Relaxed surfaces of Ta2Ni4O9 (P-3c1)

Miller indices refer to the conventional cell with roughly a = 5.1 Å, c = 14.0 Å. A slab's termination, or an adsorbate's site, needn't be the most stable one. Unless it was free, the lattice is the bulk crystal's, which may come from another functional.

A (10-12) slab (16 Ni, 36 O and 8 Ta atoms), relaxed in r2SCAN:
60
Lattice="5.0711 0 0 0 16.6165 0 0 0 23.5426" pbc="T T F"
O 4.068 7.783 7.567
O 3.538 16.091 7.567
Ni 0.032 0.305 8.286
Ni 2.504 8.613 8.286
O 1.672 6.83 8.636
O 0.863 15.138 8.636
O 1.693 1.233 8.808
O 0.843 9.541 8.808
Ta 0.017 7.65 9.076
Ta 2.519 15.958 9.076
Ni 2.548 5.432 9.624
Ni 5.058 13.74 9.624
O 3.301 3.598 9.841
O 4.306 11.906 9.841
O 4.037 0.68 9.875
O 3.569 8.989 9.875
O 4.318 6.118 10.015
O 3.289 14.426 10.015
Ta 2.536 1.983 10.468
Ta 5.07 10.292 10.468
Ni 5.012 4.347 10.624
Ni 2.594 12.656 10.624
O 0.697 8.306 11.02
O 1.839 16.614 11.02
O 0.835 2.636 11.107
O 1.701 10.944 11.107
O 1.589 5.382 11.321
O 0.947 13.69 11.321
Ni 0.013 0.631 11.587
Ni 2.523 8.939 11.587
Ni 5.058 6.7 11.955
Ni 2.548 15.009 11.955
O 3.482 1.949 12.222
O 4.124 10.258 12.222
O 4.236 4.695 12.435
O 3.37 13.004 12.435
O 3.233 7.333 12.523
O 4.374 15.642 12.523
Ni 0.059 2.984 12.918
Ni 2.477 11.292 12.918
Ta 2.535 5.348 13.074
Ta 0.001 13.656 13.074
O 0.754 1.214 13.527
O 1.782 9.522 13.527
O 1.77 3.734 13.702
O 1.034 6.651 13.668
O 0.766 12.042 13.702
O 1.502 14.96 13.668
Ni 2.523 1.9 13.919
Ni 0.013 10.208 13.919
Ta 2.552 7.99 14.466
Ta 5.054 16.298 14.466
O 3.378 6.099 14.735
O 4.228 14.407 14.735
O 3.399 0.502 14.907
O 4.208 8.81 14.907
Ni 5.04 7.027 15.256
Ni 2.567 15.335 15.256
O 1.533 7.857 15.976
O 1.003 16.165 15.976

A (10-12) slab with OH added as an adsorbate (1 H, 16 Ni, 37 O and 8 Ta atoms, net moment 1 μB), relaxed in r2SCAN with the first 38 atoms held:
62
Lattice="5.0711 0 0 0 16.6165 0 0 0 23.5426" pbc="T T F"
O 4.068 7.783 6.317
O 3.538 16.091 6.317
Ni 0.032 0.305 7.036
Ni 2.504 8.613 7.036
O 1.672 6.83 7.386
O 0.863 15.138 7.386
O 1.693 1.233 7.558
O 0.843 9.541 7.558
Ta 0.017 7.65 7.826
Ta 2.519 15.958 7.826
Ni 2.548 5.432 8.374
Ni 5.058 13.74 8.374
O 4.037 0.68 8.625
O 3.301 3.598 8.591
O 3.569 8.989 8.625
O 4.306 11.906 8.591
O 4.318 6.118 8.765
O 3.289 14.426 8.765
Ta 2.536 1.983 9.218
Ta 5.07 10.292 9.218
Ni 5.012 4.347 9.374
Ni 2.594 12.656 9.374
O 0.697 8.306 9.77
O 1.839 16.614 9.77
O 0.835 2.636 9.857
O 1.701 10.944 9.857
O 1.589 5.382 10.071
O 0.947 13.69 10.071
Ni 0.013 0.631 10.337
Ni 2.523 8.939 10.337
Ni 5.058 6.7 10.705
Ni 2.548 15.009 10.705
O 3.482 1.949 10.972
O 4.124 10.258 10.972
O 4.236 4.695 11.185
O 3.37 13.004 11.185
O 3.233 7.333 11.273
O 4.374 15.642 11.273
Ni 2.474 11.29 11.669
Ni 0.017 2.962 11.775
Ta 2.545 5.349 11.789
Ta 5.069 13.651 11.831
O 0.928 1.185 12.299
O 1.784 9.512 12.284
O 1.794 3.716 12.44
O 1.036 6.639 12.419
O 1.499 14.949 12.41
O 0.764 12.034 12.454
Ni 0.012 10.2 12.668
Ni 2.589 2.027 12.799
Ta 2.549 7.977 13.222
Ta 0.019 16.327 13.179
O 3.367 0.468 13.55
O 4.076 2.915 13.478
O 3.382 6.079 13.489
O 4.234 14.416 13.477
O 4.207 8.797 13.655
H 3.809 3.791 13.793
Ni 5.041 7.018 14.004
Ni 2.576 15.34 13.98
O 1.533 7.846 14.733
O 0.997 16.134 14.71

A (10-12) slab (16 Ni, 36 O and 8 Ta atoms), relaxed in HSE06+D4 with the first 38 atoms held:
60
Lattice="5.0711 0 0 0 16.6165 0 0 0 23.5426" pbc="T T F"
O 4.068 7.783 6.317
O 3.538 16.091 6.317
Ni 0.032 0.305 7.036
Ni 2.504 8.613 7.036
O 1.672 6.83 7.386
O 0.863 15.138 7.386
O 1.693 1.233 7.558
O 0.843 9.541 7.558
Ta 0.017 7.65 7.826
Ta 2.519 15.958 7.826
Ni 2.548 5.432 8.374
Ni 5.058 13.74 8.374
O 4.037 0.68 8.625
O 3.301 3.598 8.591
O 3.569 8.989 8.625
O 4.306 11.906 8.591
O 4.318 6.118 8.765
O 3.289 14.426 8.765
Ta 2.536 1.983 9.218
Ta 5.07 10.292 9.218
Ni 5.012 4.347 9.374
Ni 2.594 12.656 9.374
O 0.697 8.306 9.77
O 1.839 16.614 9.77
O 0.835 2.636 9.857
O 1.701 10.944 9.857
O 1.589 5.382 10.071
O 0.947 13.69 10.071
Ni 0.013 0.631 10.337
Ni 2.523 8.939 10.337
Ni 5.058 6.7 10.705
Ni 2.548 15.009 10.705
O 3.482 1.949 10.972
O 4.124 10.258 10.972
O 4.236 4.695 11.185
O 3.37 13.004 11.185
O 3.233 7.333 11.273
O 4.374 15.642 11.273
Ni 0.073 2.992 11.673
Ni 2.462 11.3 11.673
Ta 2.538 5.346 11.811
Ta 5.068 13.654 11.811
O 0.736 1.21 12.288
O 1.8 9.518 12.288
O 1.053 6.64 12.412
O 1.483 14.948 12.412
O 1.788 3.739 12.452
O 0.747 12.048 12.452
Ni 2.512 1.876 12.661
Ni 0.023 10.184 12.661
Ta 2.556 7.977 13.206
Ta 5.05 16.286 13.206
O 3.379 6.092 13.468
O 4.227 14.4 13.468
O 3.401 0.473 13.65
O 4.206 8.782 13.65
Ni 5.055 6.998 14.002
Ni 2.552 15.306 14.002
O 1.549 7.843 14.715
O 0.986 16.152 14.715

A (10-12) slab with OH added as an adsorbate (1 H, 16 Ni, 37 O and 8 Ta atoms, net moment 1 μB), relaxed in HSE06+D4 with the first 38 atoms held:
62
Lattice="5.0711 0 0 0 16.6165 0 0 0 23.5426" pbc="T T F"
O 4.068 7.783 6.317
O 3.538 16.091 6.317
Ni 0.032 0.305 7.036
Ni 2.504 8.613 7.036
O 1.672 6.83 7.386
O 0.863 15.138 7.386
O 1.693 1.233 7.558
O 0.843 9.541 7.558
Ta 0.017 7.65 7.826
Ta 2.519 15.958 7.826
Ni 2.548 5.432 8.374
Ni 5.058 13.74 8.374
O 4.037 0.68 8.625
O 3.301 3.598 8.591
O 3.569 8.989 8.625
O 4.306 11.906 8.591
O 4.318 6.118 8.765
O 3.289 14.426 8.765
Ta 2.536 1.983 9.218
Ta 5.07 10.292 9.218
Ni 5.012 4.347 9.374
Ni 2.594 12.656 9.374
O 0.697 8.306 9.77
O 1.839 16.614 9.77
O 0.835 2.636 9.857
O 1.701 10.944 9.857
O 1.589 5.382 10.071
O 0.947 13.69 10.071
Ni 0.013 0.631 10.337
Ni 2.523 8.939 10.337
Ni 5.058 6.7 10.705
Ni 2.548 15.009 10.705
O 3.482 1.949 10.972
O 4.124 10.258 10.972
O 4.236 4.695 11.185
O 3.37 13.004 11.185
O 3.233 7.333 11.273
O 4.374 15.642 11.273
Ni 2.46 11.3 11.673
Ni 0.025 2.958 11.775
Ta 2.551 5.342 11.775
Ta 5.065 13.655 11.818
O 0.949 1.185 12.311
O 1.802 9.508 12.297
O 1.817 3.701 12.438
O 1.058 6.621 12.413
O 1.481 14.945 12.405
O 0.744 12.043 12.456
Ni 0.023 10.176 12.659
Ni 2.594 2.023 12.79
Ta 2.553 7.962 13.209
Ta 0.021 16.323 13.165
O 3.374 0.474 13.517
O 4.042 2.903 13.482
O 3.384 6.065 13.47
O 4.237 14.425 13.464
O 4.207 8.761 13.647
H 3.763 3.771 13.797
Ni 5.058 6.982 14
Ni 2.564 15.329 13.972
O 1.552 7.822 14.721
O 0.977 16.14 14.699
